Relaxed structures from a DFT study of the etch step (*C)SiH3 + H(g) → *CH + SiH3(g) (H• breaking the last Si-C back bond, from the C side; once the site has reacted with 2 H2) on 4H-SiC(0001), with one H on each top Si atom

They can include metastable forms, forms that only their symmetry keeps from distorting, and reference structures, such as a clean host or a free molecule. Many lattices were held, and may come from another functional. Learned potentials proposed many of the starting structures, and made any amorphous part.

A slab (48 C, 26 H and 47 Si atoms), relaxed in r2SCAN+rVV10 with the first 36 atoms held:
121
Lattice="10.6518 0 0 -5.3259 9.2248 0 0 0 25" pbc="T T F"
H 0 0 6
H 5.326 0 6
H 2.663 1.537 6
H 7.989 1.537 6
H 0 3.075 6
H 5.326 3.075 6
H -2.663 4.612 6
H 2.663 4.612 6
H 0 6.15 6
H 5.326 6.15 6
H -2.663 7.687 6
H 2.663 7.687 6
C 0 0 7.098
C 5.326 0 7.098
C 2.663 1.537 7.098
C 7.989 1.537 7.098
C 0 3.075 7.098
C 5.326 3.075 7.098
C -2.663 4.612 7.098
C 2.663 4.612 7.098
C 0 6.15 7.098
C 5.326 6.15 7.098
C -2.663 7.687 7.098
C 2.663 7.687 7.098
Si 3.551 0 7.729
Si 8.876 0 7.729
Si 0.888 1.537 7.729
Si 6.214 1.537 7.729
Si -1.775 3.075 7.729
Si 3.551 3.075 7.729
Si 0.888 4.612 7.729
Si 6.214 4.612 7.729
Si -1.775 6.15 7.729
Si 3.551 6.15 7.729
Si -4.438 7.687 7.729
Si 0.888 7.687 7.729
C 3.551 0 9.615
C 8.877 0 9.615
C 0.888 1.537 9.615
C 6.214 1.537 9.616
C -1.776 3.077 9.622
C 3.551 3.075 9.615
C 0.888 4.612 9.617
C 6.216 4.612 9.622
C -1.776 6.148 9.623
C 3.551 6.149 9.615
C -4.438 7.687 9.616
C 0.888 7.687 9.615
Si 0 0.001 10.245
Si 2.663 1.537 10.242
Si 7.989 1.536 10.246
Si 0.001 3.075 10.246
Si 5.325 3.074 10.246
Si 2.664 4.612 10.245
Si 0.002 6.15 10.247
Si 5.326 6.151 10.247
Si -2.663 7.688 10.247
Si 2.663 7.687 10.242
Si 0 9.224 10.245
Si -2.663 4.612 10.264
C -0.001 0.002 12.128
C 2.663 1.537 12.122
C 7.987 1.534 12.128
C 0.003 3.075 12.129
C 5.325 3.072 12.128
C 2.666 4.612 12.128
C 0.003 6.15 12.129
C 5.325 6.152 12.129
C -2.664 7.69 12.129
C 2.663 7.687 12.123
C -0.001 9.222 12.128
C -2.663 4.612 12.171
Si 1.774 0.005 12.76
Si -0.889 1.539 12.763
Si 4.435 1.534 12.76
Si 1.78 3.074 12.76
Si 7.096 3.065 12.774
Si -0.876 4.612 12.775
Si 4.441 4.612 12.764
Si -3.556 6.16 12.775
Si 1.78 6.151 12.76
Si -0.889 7.685 12.764
Si 4.435 7.691 12.76
Si 1.774 9.22 12.76
C 1.768 0.022 14.651
C -0.89 1.54 14.656
C 4.423 1.52 14.651
C 7.031 2.953 14.655
C 1.798 3.07 14.651
C -0.747 4.612 14.657
C 4.442 4.612 14.657
C 1.798 6.154 14.652
C -3.621 6.271 14.658
C -0.89 7.684 14.658
C 4.423 7.704 14.651
C 1.768 9.202 14.651
H 7.523 3.806 15.103
H -1.733 4.612 15.104
H -3.127 5.419 15.105
Si -0.002 0.003 15.269
Si 2.663 1.537 15.269
Si 7.989 1.49 15.281
Si 0.041 3.05 15.282
Si 5.285 3.051 15.281
Si 2.667 4.612 15.269
Si 0.041 6.173 15.282
Si 5.284 6.173 15.282
Si -2.663 7.735 15.282
Si 2.663 7.687 15.269
Si -0.002 9.221 15.269
H 5.328 0.002 16.76
H 2.665 1.538 16.76
H 8.004 1.489 16.771
H 0.035 3.035 16.772
H 5.277 3.063 16.771
H 2.662 4.611 16.759
H 0.037 6.188 16.772
H 5.273 6.16 16.772
H -2.648 7.74 16.772
H 2.663 7.689 16.76
H -5.326 9.223 16.759
